Relaxed structures from a DFT study of a vacancy of Ge in GeO2 (P3121)

They can include metastable forms, forms that only their symmetry keeps from distorting, and reference structures, such as a clean host or a free molecule. Many lattices were held, and may come from another functional. Learned potentials proposed many of the starting structures, and made any amorphous part.

A supercell with the defect (41 Ge and 84 O atoms, charge -3, net moment 1 μB), relaxed in HSE06:
125
Lattice="-2.4936 4.3191 -11.3491 12.4682 -4.3191 0 -9.9746 -8.6383 0" pbc="T T T"
Ge 1.353 -6.271 -11.335
Ge -3.506 -6.457 -11.232
Ge -1.273 -1.732 -11.244
O 7.591 0.653 -11.029
O -4.212 -4.803 -10.877
O -6.875 -0.515 -10.949
O 0.793 -4.707 -10.8
O 3.277 -0.403 -10.834
O -8.927 -4.681 -10.65
O -2.079 -0.287 -10.719
O 1.063 1.227 -10.151
O 1.257 -7.356 -9.987
O 3.688 -3.067 -10.022
O -6.148 -3.021 -9.932
O -1.248 -2.908 -9.949
O -4.122 -7.039 -9.583
Ge 2.181 0.07 -9.558
Ge -5.158 -4.407 -9.497
Ge 4.73 -4.364 -9.513
Ge -10.153 -4.34 -9.487
Ge -0.236 -4.235 -9.473
Ge 7.001 0.262 -9.445
O -4.347 1.259 -9.433
Ge -3.059 0.13 -9.289
O 6.263 -1.258 -9.094
O -1.27 -5.538 -8.958
O 1.235 -1.288 -8.993
O 3.699 -5.645 -8.942
O -1.263 3.048 -8.949
O -6.341 -5.501 -8.846
O -3.76 -1.415 -8.842
O 5.8 -3.986 -8.216
O 3.134 0.479 -8.152
O -1.786 -8.17 -8.145
O -4.167 -4.033 -8.082
O 0.751 -3.848 -8.086
O -1.823 0.47 -8.068
O -9.338 -3.882 -7.994
Ge 6.816 -2.554 -8.034
Ge -6.114 -6.683 -7.605
Ge 3.84 -6.691 -7.556
Ge -1.163 -6.646 -7.611
Ge 1.422 -2.313 -7.6
Ge -1.168 1.997 -7.573
Ge -3.605 -2.496 -7.511
O 0.478 -6.846 -7.074
O 3.063 -2.587 -7.148
O -4.542 -7.045 -6.95
O -1.959 -2.678 -6.96
O -6.993 -2.624 -7.035
O 0.475 1.749 -7.045
O 8.134 -2.801 -6.901
O 5.761 -1.849 -6.564
O 0.528 -10.255 -6.182
O -6.961 -6.053 -6.203
O -2.025 -6.031 -6.221
O 2.993 -5.997 -6.193
O 0.537 -1.656 -6.24
O -4.469 -1.891 -6.12
Ge 4.179 -1.969 -5.938
Ge -8.591 -6.302 -5.68
Ge -3.642 -6.327 -5.657
Ge 1.349 -6.239 -5.697
Ge -1.082 -1.92 -5.663
Ge 6.335 -6.336 -5.647
Ge 8.882 -1.943 -5.616
O 3.52 -0.441 -5.313
O -1.741 -0.393 -5.159
O -1.761 -9.053 -5.135
O 3.357 -9.076 -5.063
O -4.258 -4.783 -5.147
O 5.767 -4.805 -5.12
O 0.747 -4.706 -5.142
O 3.913 -2.969 -4.516
O -8.639 -7.497 -4.412
O 1.218 -7.354 -4.366
O -6.319 -3.107 -4.294
O -3.722 -7.339 -4.243
O -1.177 -2.928 -4.236
O 8.8 -2.949 -4.195
Ge 2.441 -0.135 -3.978
Ge 2.263 -8.621 -3.783
Ge -5.264 -4.381 -3.783
Ge 4.806 -4.242 -3.76
Ge -2.719 -8.668 -3.728
Ge -0.193 -4.272 -3.738
Ge 9.79 -4.295 -3.74
O 1.461 -1.483 -3.472
O 1.317 -9.993 -3.346
O -6.248 -5.707 -3.257
O -1.255 -5.558 -3.259
O 8.782 -5.636 -3.272
O 3.689 -5.496 -3.255
O 6.262 -1.316 -3.162
O -6.683 -8.329 -2.506
O 5.934 -3.942 -2.478
O -1.666 -8.188 -2.432
O 3.111 -8.071 -2.365
O -4.269 -3.917 -2.436
O 0.807 -3.899 -2.37
O 10.809 -3.881 -2.41
Ge 1.799 -2.491 -2.071
Ge 1.304 -10.933 -1.854
Ge -6.122 -6.804 -1.904
Ge -1.139 -6.637 -1.886
Ge -3.622 -2.388 -1.902
Ge 3.712 -6.52 -1.845
O 3.488 -2.887 -1.803
Ge 6.336 -2.393 -1.754
O 2.957 -11.165 -1.352
O -4.491 -7.058 -1.367
O -1.936 -2.614 -1.402
O 5.341 -6.862 -1.334
O 0.486 -6.762 -1.314
O 7.952 -2.696 -1.221
O 0.377 -9.999 -0.741
O -6.986 -6.109 -0.561
O 7.948 -6.11 -0.553
O -2.057 -5.997 -0.562
O 2.86 -5.817 -0.486
O 1.75 -1.732 -0.512
O 5.379 -1.745 -0.469
Ge 3.6 -1.952 -0.175
Ge -3.656 -6.358 -0.003
Ge 6.31 -6.279 -0.011
